Relaxed structures: amorphous Si62Al38 oxynitride with 10% N

A learned potential made each cell by melting and quenching, and DFT then relaxed it at 0 K.

A cell of the glass, with its volume free (Al14N6O56Si22), relaxed in r2SCAN+rVV10:
98
Lattice="10.6253 0 0 0 10.6253 0 0 0 10.6253" pbc="T T T"
Si 0.241 3.58 0.309
O 6.433 5.483 0.345
O 8.553 0.464 0.361
N 1.919 3.315 0.637
Si 2.91 4.74 0.59
O 4.297 2.133 0.751
N 1.996 6.219 0.754
Al 3.119 7.845 0.793
O 2.387 0.438 1.026
O 4.719 7.312 1.089
Si 2.777 1.959 1.243
O 0.128 1.012 1.422
Si 5.408 5.911 1.479
O 1.887 8.734 1.641
O 10.177 3.868 1.735
Al 9.869 7.894 1.659
N 4.148 4.691 1.765
Si 1.166 10.203 1.817
O 8.212 7.547 1.897
Al 8.975 0.374 2.077
O 10.175 9.57 2.068
O 8.567 2.125 2.6
Al 1.839 6.459 2.761
O 3.017 2.287 2.928
O 5.706 2.723 2.891
O 6.211 6.038 2.915
Si 4.335 3.487 2.988
O 0.204 7.13 2.956
Si 9.819 3.077 3.102
Si 7.413 7.127 3.228
O 7.585 0.085 3.282
O 3.364 6.998 3.423
O 1.695 10.477 3.429
Al 7.05 1.847 3.454
O 1.575 4.905 3.572
O 0.243 2.049 3.734
N 6.537 8.352 4.031
O 9.289 4.013 4.245
Al 4.771 7.723 4.239
Al 1.783 1.592 4.259
O 8.547 6.551 4.273
O 3.95 4.073 4.462
Al 10.212 7.686 4.545
O 9.202 9.064 4.465
Si 7.659 9.555 4.505
Si 2.328 9.571 4.714
Si 2.441 4.535 4.849
O 3.854 9.157 4.76
O 6.968 2.089 5.119
O 1.289 8.389 5.231
Al 9.232 5.311 5.305
O 2.212 0.395 5.588
O 1.728 3.156 5.559
O 5.342 6.486 5.728
O 10.478 6.469 5.868
O 2.469 5.718 5.959
N 7.588 10.243 6.103
Si 7.108 1.244 6.441
O 7.774 4.943 6.388
Si 6.688 6.239 6.705
Al 1.387 7.023 6.679
O 7.609 7.533 6.735
O 10.006 3.849 6.878
Al 4.104 5.94 6.923
Si 0.834 3.073 7.022
O 5.707 1.094 7.228
O 4.104 4.232 7.232
Al 2.052 0.306 7.377
O 0.838 1.546 7.446
O 8.07 2.198 7.39
O 3.16 7.404 7.395
Si 7.701 9.049 7.367
Si 8.469 3.745 7.514
O 1.373 9.244 7.798
N 3.667 10.155 7.857
O 1.666 3.942 8.086
O 5.881 5.873 8.067
O 9.065 9.017 8.186
O 6.307 9.259 8.202
Si 5.264 10.516 8.227
Si 2.931 8.744 8.315
Si 3.243 3.76 8.471
O 0.807 6.959 8.524
O 3.515 2.223 8.911
O 8.162 4.482 8.866
Al 10.58 8.817 8.978
Al 6.529 4.78 9.434
O 5.863 3.193 9.483
O 5.398 0.519 9.719
O 3.508 4.828 9.687
O 2.954 8.375 9.823
O 0.238 10.357 9.78
Si 4.882 2.028 9.872
O 10.221 2.417 9.988
O 0.06 4.955 10.087
Si 0.738 6.404 10.098
Si 10.031 0.878 10.508
O 10.407 7.671 10.58

A cell of the glass, with its volume free (Al14N6O56Si22), relaxed in r2SCAN+rVV10:
98
Lattice="10.715 0 0 0 10.715 0 0 0 10.715" pbc="T T T"
Al 4.609 1.027 0.05
Si 10.292 2.73 0.043
Si 3.293 6.412 0.114
O 6.252 3.933 0.416
O 0.015 1.274 0.516
O 8.289 7.028 0.499
O 4.838 6.274 0.74
O 1.849 9.658 0.837
O 6.131 1.072 0.925
O 7.049 9.319 0.982
O 2.131 6.366 1.162
Si 3.378 9.561 1.282
O 9.576 3.45 1.389
Si 7.101 0.051 1.664
O 4.315 2.797 1.75
O 3.8 0.362 1.813
O 8.509 0.732 1.9
Si 5.773 3.552 1.878
Si 8.96 6.85 1.992
O 3.916 8.32 2.093
O 10.499 6.328 2.221
Al 8.745 2.299 2.491
Al 4.825 6.775 2.504
O 8.365 5.468 2.729
Si 3.661 1.67 2.816
O 7.121 3.099 2.765
O 5.582 4.924 2.824
Al 1.666 6.018 2.761
O 8.625 8.214 2.769
Al 10.027 4.59 2.894
O 2.118 1.853 3.107
O 1.06 4.412 3.195
O 6.68 10.199 3.222
O 6.208 7.444 3.324
O 3.494 6.059 3.501
Si 7.249 8.628 3.569
Al 7.086 4.726 3.684
O 4.744 1.625 3.968
N 9.795 2.807 3.987
Al 1.09 2.855 4.071
O 1.581 6.8 4.46
Al 6.024 0.672 4.646
O 9.449 0.256 4.77
O 9.887 5.767 4.926
O 10.463 8.496 4.94
O 7.388 1.713 4.974
Si 3.179 6.472 5.066
O 7.796 8.713 5.056
Si 8.98 1.771 5.187
O 7.454 4.861 5.349
Si 0.204 7.018 5.323
O 2.008 2.988 5.551
O 5.405 10.182 5.607
O 3.987 7.671 5.663
Si 10.103 9.878 5.744
O 3.162 5.226 6.12
Si 8.73 5.403 6.134
O 0.742 10.619 6.197
Si 3.121 3.633 6.472
Al 4.987 8.852 6.549
Si 7.906 8.34 6.618
O 9.409 2.101 6.728
O 4.645 3.072 6.683
O 0.676 6.703 6.804
O 8.702 6.896 6.828
O 6.457 8.053 7.13
N 9.162 9.424 7.13
O 2.083 8.8 7.434
N 9.317 4.637 7.54
O 2.679 0.727 7.586
Si 1.533 10.291 7.568
O 7.199 2.751 7.824
Si 8.803 3.043 7.935
Si 5.64 3.108 8.06
O 2.561 3.255 8.103
Al 10.34 6.093 8.121
O 4.558 9.442 8.128
O 5.61 4.658 8.547
Al 1.733 7.488 8.496
Si 3.231 1.74 8.679
Si 9.877 9.248 8.697
O 1.235 5.766 8.889
O 10.558 7.732 8.924
N 0.462 10.334 8.934
N 4.828 1.996 9.121
O 9.303 2.693 9.447
Al 1.962 4.324 9.423
Si 4.622 8.625 9.459
N 3.286 7.549 9.608
O 8.564 9.17 9.66
O 6.103 7.925 9.811
O 2.686 1.228 10.153
O 3.444 4.863 10.172
Al 5.269 4.955 10.19
O 0.858 3.608 10.446
Al 1.169 0.208 10.547
Si 7.505 8.325 10.531
O 4.386 9.824 10.634

A cell of the glass, with its volume free (Al14N6O56Si22), relaxed in r2SCAN+rVV10:
98
Lattice="10.5806 0 0 0 10.5806 0 0 0 10.5806" pbc="T T T"
O 0.381 0.645 0.03
O 7.539 4.544 0.165
O 5.762 1.186 0.312
Si 8.448 3.267 0.301
O 10.086 3.469 0.36
O 4.781 3.755 0.43
O 3.211 7.718 0.408
O 0.082 8.67 0.534
O 10.301 6.006 0.595
O 2.768 10.335 0.601
O 1.979 4.658 0.775
Al 6.049 5.131 0.903
Si 0.386 4.607 1.155
Si 1.443 0.428 1.294
Si 3.495 4.356 1.276
Si 10.02 7.444 1.255
Al 7.026 8.715 1.25
O 7.998 2.21 1.437
Si 6.674 1.268 1.605
O 4.296 5.773 1.594
Si 3.936 7.388 1.782
O 8.464 7.716 1.812
O 1.805 1.899 1.897
N 5.392 8.207 2.139
O 7.332 10.343 2.056
O 6.625 5.215 2.558
O 3.438 3.652 2.73
O 0.178 4.403 2.715
O 0.95 10.24 2.667
O 5.796 1.811 2.841
O 0.05 7.345 2.789
O 2.791 7.431 2.897
Si 2.59 2.38 3.231
Al 8.828 7.622 3.646
Si 1.44 7.294 3.697
Si 5.606 8.596 3.786
Al 7.806 10.182 3.844
O 3.467 1.184 3.865
Si 7.255 5.097 4.027
O 9.431 9.379 3.971
O 8.615 5.992 4.146
O 7.236 8.448 4.079
O 5.59 10.191 4.07
Si 5.076 1.181 4.163
Si 0.421 9.943 4.205
O 1.647 2.928 4.443
Al 0.545 4.415 4.395
O 7.588 3.601 4.49
O 7.983 1.082 4.574
N 1.209 6.048 4.812
O 4.719 7.786 4.849
N 1.221 8.567 4.836
O 0.488 0.589 5.223
O 6.218 5.7 5.154
Si 7.255 2.278 5.389
N 5.549 1.964 5.554
Si 5.074 6.541 5.842
Al 1.101 2.016 5.95
O 10.454 3.637 5.88
Si 0.88 7.299 5.947
O 3.765 5.677 6.183
O 9.879 7.289 6.378
O 4.607 10.197 6.682
O 7.982 2.359 6.821
O 2.727 1.966 6.946
Al 4.564 1.302 7.096
O 1.76 7.077 7.285
O 5.528 7.26 7.286
Si 0.137 4.043 7.453
Si 2.748 5.766 7.459
N 1.792 4.403 7.62
Al 5.477 9.106 7.615
O 7.181 9.52 7.705
Si 9.401 6.818 7.856
O 6.719 4.6 7.965
N 0.416 2.42 8.095
O 9.831 5.262 8.07
Al 7.103 2.969 8.15
O 7.883 7.063 8.236
O 5.512 2.268 8.344
Si 2.146 2.841 8.265
Al 6.462 6.136 8.504
O 9.801 8.171 8.747
O 3.608 5.923 8.782
Si 8.262 9.143 8.817
O 1.816 9.507 8.884
O 9.379 10.427 8.921
O 3.883 0.673 9.009
O 4.434 8.85 9.13
Al 9.938 1.495 9.302
O 8.385 2.44 9.439
O 2.945 2.826 9.62
Al 0.253 9.475 9.6
Si 3.186 9.949 9.593
Al 4.218 7.191 9.709
Al 4.61 2.11 9.881
O 5.807 6.468 10.146
O 7.532 8.941 10.221

A cell of the glass, with its volume free (Al14N6O58Si23), relaxed in r2SCAN+rVV10:
101
Lattice="10.821 0 0 0 10.821 0 0 0 10.821" pbc="T T T"
O 9.574 8.461 0.089
O 4.33 10.753 0.09
Al 6.051 10.296 0.182
Al 9.809 2.782 0.264
O 0.75 6.645 0.338
O 9.523 4.447 0.38
Si 0.226 8.191 0.648
O 0.507 2.167 0.733
O 8.32 1.864 0.765
O 7.808 6.472 0.76
Si 8.091 4.936 0.887
O 5.089 3.828 1.267
Al 1.482 5.292 1.32
N 2.712 2.715 1.525
O 6.984 10.527 1.607
O 1.837 0.196 1.66
Al 3.47 10.487 1.667
Si 7.885 0.904 2.09
Si 1.479 1.668 2.07
Si 3.784 3.797 2.233
O 0.507 8.341 2.226
O 7.69 4.372 2.307
N 3.089 5.312 2.346
O 3.169 8.973 2.415
O 0.402 4.523 2.455
O 4.54 0.678 2.577
O 9.207 0.656 2.908
O 6.865 1.881 3.117
Si 1.81 8.616 3.184
O 4.934 7.091 3.411
O 0.929 1.833 3.538
Si 5.251 1.556 3.637
O 4.442 3.061 3.73
Al 7.794 3.436 3.693
Si 3.512 6.301 3.672
Si 10.535 4.449 3.875
O 9.524 3.074 4.029
O 2.189 7.222 3.967
O 7.548 7.247 4.032
O 9.601 5.751 4.057
Al 10.242 1.285 4.165
O 1.263 9.666 4.297
Si 6.05 7.704 4.399
O 5.928 9.347 4.421
O 9.761 8.437 4.662
Si 8.965 7.046 4.786
O 3.778 5.389 4.967
O 5.2 0.956 5.136
O 7.049 3.822 5.134
O 0.683 4.352 5.135
Si 0.083 9.375 5.392
Al 4.086 3.817 5.487
O 7.523 0.306 5.623
Si 6.051 10.422 5.639
N 10.228 0.145 5.664
O 5.834 7.212 5.925
O 2.7 3.216 6.339
O 8.887 6.669 6.369
Si 1.423 4.157 6.546
O 3.424 8.085 6.466
Si 8.837 0.394 6.572
O 0.635 8.472 6.602
Al 7.162 3.469 6.771
O 5.253 3.596 6.824
O 8.807 2.111 6.853
Al 1.936 7.39 6.999
Si 4.939 8.092 6.966
N 5.751 9.64 7.126
O 1.742 5.601 7.191
O 0.323 3.366 7.537
O 8.564 4.426 7.597
Si 9.619 3.129 7.868
Si 8.997 6.12 7.869
O 8.509 10.397 7.914
O 4.48 1.343 8.242
Si 5.081 2.783 8.241
O 5.013 7.245 8.346
O 6.75 2.657 8.352
Al 6.918 9.954 8.536
O 10.378 5.891 8.603
O 2.885 9.857 8.736
O 8.002 6.898 8.825
O 1.941 7.367 8.831
Al 3.459 0.519 9.376
O 9.295 2.503 9.361
Al 1.071 5.884 9.437
O 4.668 3.744 9.48
O 2.331 1.769 9.73
Si 2.485 8.651 9.689
O 6.8 0.522 9.772
Al 7.527 2.142 9.89
Si 5.192 7.542 9.908
N 6.486 8.727 10.083
N 1.707 4.481 10.431
Al 8.103 7.688 10.4
O 3.791 8.102 10.519
O 7.069 4.01 10.569
O 5.356 6.077 10.605
Si 5.472 4.494 10.674
O 1.303 9.113 10.671
Si 1.991 2.906 10.763
